Relaxed surfaces of Sc4SiN3 (P63/mmc)

Miller indices refer to the conventional cell with roughly a = 3.2 Å, c = 23.8 Å. A slab's termination, or an adsorbate's site, needn't be the most stable one. Unless it was free, the lattice is the bulk crystal's, which may come from another functional.

A (10-10) slab (24 N, 32 Sc and 8 Si atoms), relaxed in r2SCAN with the first 40 atoms held:
64
Lattice="3.2001 0 0 0 23.791 0 0 0 30.6047" pbc="T T F"
Sc 1.6 1.265 12.069
Sc 1.6 10.631 12.069
N 1.6 14.532 12.069
N 1.6 21.154 12.069
N 0 2.637 12.993
N 0 9.259 12.993
Sc 0 13.16 12.993
Si 0 17.843 12.993
Sc 0 22.526 12.993
N 1.6 0 13.917
Sc 1.6 3.796 13.917
Sc 1.6 8.1 13.917
N 1.6 11.896 13.917
Sc 1.6 15.691 13.917
Sc 1.6 19.995 13.917
Sc 0 1.265 14.84
Si 0 5.948 14.84
Sc 0 10.631 14.84
N 0 14.532 14.84
N 0 21.154 14.84
N 1.6 2.637 15.764
N 1.6 9.259 15.764
Sc 1.6 13.16 15.764
Si 1.6 17.843 15.764
Sc 1.6 22.526 15.764
N 0 0 16.688
Sc 0 3.796 16.688
Sc 0 8.1 16.688
N 0 11.896 16.688
Sc 0 15.691 16.688
Sc 0 19.995 16.688
Sc 1.6 1.265 17.612
Si 1.6 5.948 17.612
Sc 1.6 10.631 17.612
N 1.6 14.532 17.612
N 1.6 21.154 17.612
N 0 2.637 18.536
N 0 9.259 18.536
Sc 0 13.16 18.536
Sc 0 22.526 18.536
Si 0 17.843 8.001
Sc 1.6 15.593 8.445
Sc 1.6 20.093 8.445
N 0 14.479 9.323
N 0 21.208 9.323
Si 1.6 17.843 10.073
Sc 1.6 13.184 10.337
Sc 1.6 22.503 10.337
Sc 0 15.756 11.144
Sc 0 19.931 11.144
N 0 11.905 11.17
N 0 23.781 11.17
N 1.6 0.01 19.434
N 1.6 11.886 19.434
Sc 1.6 3.86 19.461
Sc 1.6 8.035 19.461
Sc 0 1.288 20.268
Sc 0 10.607 20.268
Si 0 5.948 20.532
N 1.6 2.583 21.282
N 1.6 9.312 21.282
Sc 0 3.698 22.159
Sc 0 8.198 22.159
Si 1.6 5.948 22.604

A (10-11) slab (24 N, 32 Sc and 8 Si atoms), relaxed in r2SCAN with the first 41 atoms held:
64
Lattice="3.2001 0 0 1.6001 23.9519 0 0 0 30.709" pbc="T T F"
Sc 1.6 0.508 11.706
Si 1.6 17.189 11.789
N 3.2 11.174 12.018
Sc 1.6 21.841 12.331
Sc 3.2 14.945 12.458
N 3.2 1.764 12.782
Sc 1.6 9.811 12.79
Sc 3.2 19.22 12.956
N 1.6 13.686 13.241
N 3.2 22.99 13.395
N 3.2 8.342 13.549
Sc 1.6 2.808 13.834
Sc 3.2 12.217 14
N 1.6 20.264 14.007
Sc 1.6 7.083 14.332
Sc 3.2 0.187 14.459
Si 3.2 16.868 14.542
N 1.6 10.854 14.771
Si 3.2 4.839 15.001
Sc 3.2 21.52 15.084
Sc 1.6 14.624 15.21
N 1.6 1.443 15.535
Sc 3.2 9.491 15.542
Sc 1.6 18.899 15.708
N 3.2 13.366 15.994
N 1.6 22.669 16.148
N 1.6 8.021 16.301
Sc 3.2 2.488 16.587
Sc 1.6 11.896 16.753
N 3.2 19.943 16.76
Sc 3.2 6.763 17.085
Sc 3.2 23.818 17.212
Si 1.6 16.548 17.295
N 3.2 10.533 17.524
Si 1.6 4.518 17.753
Sc 1.6 21.199 17.836
Sc 3.2 14.303 17.963
N 3.2 1.122 18.288
Sc 1.6 9.17 18.295
N 1.6 13.045 18.747
N 3.2 22.349 18.9
Sc 3.2 19.908 7.601
N 1.6 20.875 8.485
Si 3.2 17.478 9.005
Sc 1.6 15.26 9.734
Sc 3.2 22.133 9.693
Sc 1.6 19.484 10.225
N 3.2 14.025 10.496
N 1.6 23.292 10.64
N 3.2 20.614 11.239
Sc 1.6 12.55 11.335
N 3.2 7.713 19.075
Sc 1.6 2.23 19.35
Sc 3.2 11.596 19.441
Sc 1.6 6.393 19.84
Sc 1.6 23.524 19.861
N 1.6 10.213 20.228
Si 3.2 4.189 20.652
Sc 3.2 8.871 20.929
N 1.6 0.76 21.013
N 1.6 7.45 21.795
Sc 3.2 1.765 22.011
Sc 3.2 6.246 22.533
Si 1.6 3.953 22.709

A (10-12) slab (24 N, 32 Sc and 8 Si atoms), relaxed in r2SCAN with the first 38 atoms held:
64
Lattice="3.2001 0 0 0 24.4282 0 0 0 30.1181" pbc="T T F"
Sc 0 14.024 11.872
N 0 7.341 12.212
Sc 0 23.564 12.197
N 1.6 12.686 12.508
Sc 1.6 20.891 12.523
Sc 1.6 6.002 12.848
Sc 0 18.216 12.848
Sc 0 11.14 13.097
Si 0 3.696 13.26
N 1.6 0.262 13.408
N 1.6 9.699 13.71
N 0 21.913 13.71
N 1.6 19.135 14.011
Si 0 15.701 14.159
Sc 0 8.258 14.322
Sc 0 1.181 14.571
Sc 1.6 13.395 14.571
N 1.6 6.712 14.911
Sc 1.6 22.935 14.896
N 0 12.057 15.207
Sc 0 20.262 15.222
Sc 0 5.373 15.547
Sc 1.6 17.587 15.547
Sc 1.6 10.511 15.796
Si 1.6 3.068 15.959
N 0 24.061 16.107
N 0 9.07 16.409
N 1.6 21.284 16.409
N 0 18.507 16.71
Si 1.6 15.072 16.858
Sc 1.6 7.629 17.021
Sc 1.6 0.553 17.27
Sc 0 12.767 17.27
N 0 6.083 17.61
Sc 0 22.306 17.595
N 1.6 11.428 17.907
Sc 1.6 19.633 17.921
Sc 1.6 4.744 18.247
Sc 0 19.518 7.576
Si 0 16.963 8.516
N 1.6 20.33 8.6
Sc 1.6 14.728 9.234
N 0 13.396 9.83
Sc 0 21.44 9.939
Sc 1.6 18.707 10.146
Sc 1.6 11.783 10.492
N 0 10.37 11.036
N 1.6 22.483 11.007
N 0 19.746 11.285
Sc 1.6 8.87 11.68
Si 1.6 16.267 11.702
Si 0 2.502 18.416
Sc 0 9.898 18.438
N 1.6 23.45 18.834
N 1.6 8.399 19.082
N 0 20.713 19.111
Sc 0 6.985 19.626
Sc 0 0.062 19.972
Sc 1.6 21.756 20.179
N 1.6 5.373 20.288
Sc 0 4.04 20.884
N 0 22.867 21.518
Si 1.6 1.806 21.602
Sc 1.6 23.678 22.543

A (20-21) slab (48 N, 64 Sc and 16 Si atoms), relaxed in r2SCAN with the first 83 atoms held:
128
Lattice="3.2001 0 0 1.6001 47.6627 0 0 0 30.8087" pbc="T T F"
N 1.6 47.34 11.821
Si 1.6 17.545 11.936
Sc 3.2 3.467 12.041
Sc 3.2 34.149 11.978
Sc 1.6 22.22 12.208
N 3.2 38.043 12.205
N 1.6 26.114 12.435
N 3.2 11.553 12.512
N 3.2 44.655 12.59
Sc 3.2 15.342 12.733
Sc 1.6 0.886 12.817
N 1.6 32.726 12.82
Sc 3.2 19.639 12.983
Sc 1.6 36.62 13.047
Si 1.6 5.562 13.089
N 3.2 23.428 13.204
Si 1.6 41.295 13.319
Sc 1.6 10.237 13.361
Sc 3.2 27.218 13.425
N 1.6 14.131 13.588
Sc 1.6 45.971 13.592
Sc 3.2 31.515 13.675
N 3.2 2.202 13.819
N 3.2 35.304 13.896
N 1.6 20.743 13.973
Sc 3.2 39.093 14.117
N 3.2 8.814 14.204
Sc 1.6 24.637 14.2
Sc 3.2 12.708 14.43
Sc 3.2 43.39 14.367
Si 1.6 29.312 14.472
N 3.2 47.179 14.588
Si 3.2 17.383 14.703
Sc 1.6 33.988 14.745
Sc 1.6 3.306 14.808
Sc 3.2 22.059 14.975
N 1.6 37.882 14.971
Sc 1.6 7.603 15.058
N 3.2 25.953 15.202
N 1.6 11.392 15.279
N 1.6 44.493 15.356
Sc 1.6 15.181 15.5
Sc 3.2 0.725 15.583
N 3.2 32.564 15.587
Sc 1.6 19.478 15.75
Sc 3.2 36.459 15.814
Si 3.2 5.401 15.856
N 1.6 23.267 15.971
Sc 3.2 10.076 16.128
Si 3.2 41.134 16.086
Sc 1.6 27.057 16.192
N 3.2 13.97 16.355
Sc 1.6 31.353 16.442
Sc 3.2 45.809 16.358
N 1.6 2.041 16.585
N 3.2 20.582 16.74
N 1.6 35.143 16.663
Sc 1.6 38.932 16.883
N 1.6 8.652 16.97
Sc 3.2 24.476 16.967
Sc 1.6 43.229 17.134
Sc 1.6 12.547 17.197
Si 3.2 29.151 17.239
N 1.6 47.018 17.354
Si 1.6 17.222 17.47
Sc 3.2 33.827 17.511
Sc 3.2 3.145 17.575
Sc 1.6 21.897 17.742
N 3.2 37.721 17.738
Sc 3.2 7.442 17.825
N 3.2 11.231 18.046
N 1.6 25.792 17.969
N 3.2 44.332 18.123
Sc 3.2 15.02 18.267
Sc 1.6 0.564 18.35
N 1.6 32.403 18.354
Si 1.6 5.239 18.622
Sc 1.6 36.298 18.581
N 3.2 23.106 18.738
Sc 1.6 9.915 18.895
Sc 3.2 26.896 18.958
N 1.6 13.809 19.121
Sc 1.6 45.648 19.125
Sc 3.2 20.035 7.602
Si 1.6 41.593 8.336
N 1.6 21.046 8.429
Sc 3.2 39.322 8.652
Sc 3.2 43.835 8.907
Si 3.2 17.68 9.138
N 1.6 38.157 9.461
Sc 3.2 22.385 9.573
N 1.6 44.868 9.837
Sc 1.6 15.503 9.995
Sc 1.6 19.754 10.242
Sc 3.2 36.802 10.397
Si 3.2 41.482 10.411
N 1.6 23.571 10.46
N 3.2 14.315 10.829
Sc 3.2 46.22 10.915
N 3.2 20.935 11.191
N 1.6 35.475 11.156
Sc 1.6 39.324 11.353
N 1.6 2.47 11.472
Sc 3.2 24.807 11.503
Sc 1.6 43.536 11.584
Sc 1.6 12.881 11.747
Sc 3.2 31.126 19.203
N 3.2 1.86 19.436
N 3.2 34.971 19.404
Sc 1.6 24.311 19.637
N 3.2 8.543 19.757
Sc 3.2 12.411 19.895
Si 1.6 28.96 20.126
N 3.2 46.865 20.128
Sc 1.6 33.645 20.162
Sc 1.6 3.061 20.425
Sc 1.6 7.268 20.566
N 3.2 25.561 20.713
N 1.6 11.072 20.785
Sc 3.2 0.346 20.979
N 3.2 32.286 21.095
Si 3.2 5.138 21.403
Sc 3.2 9.801 21.533
Sc 1.6 26.631 21.648
Sc 1.6 31.117 21.899
Si 3.2 28.849 22.213
N 1.6 8.354 22.52
Sc 3.2 7.255 23.227
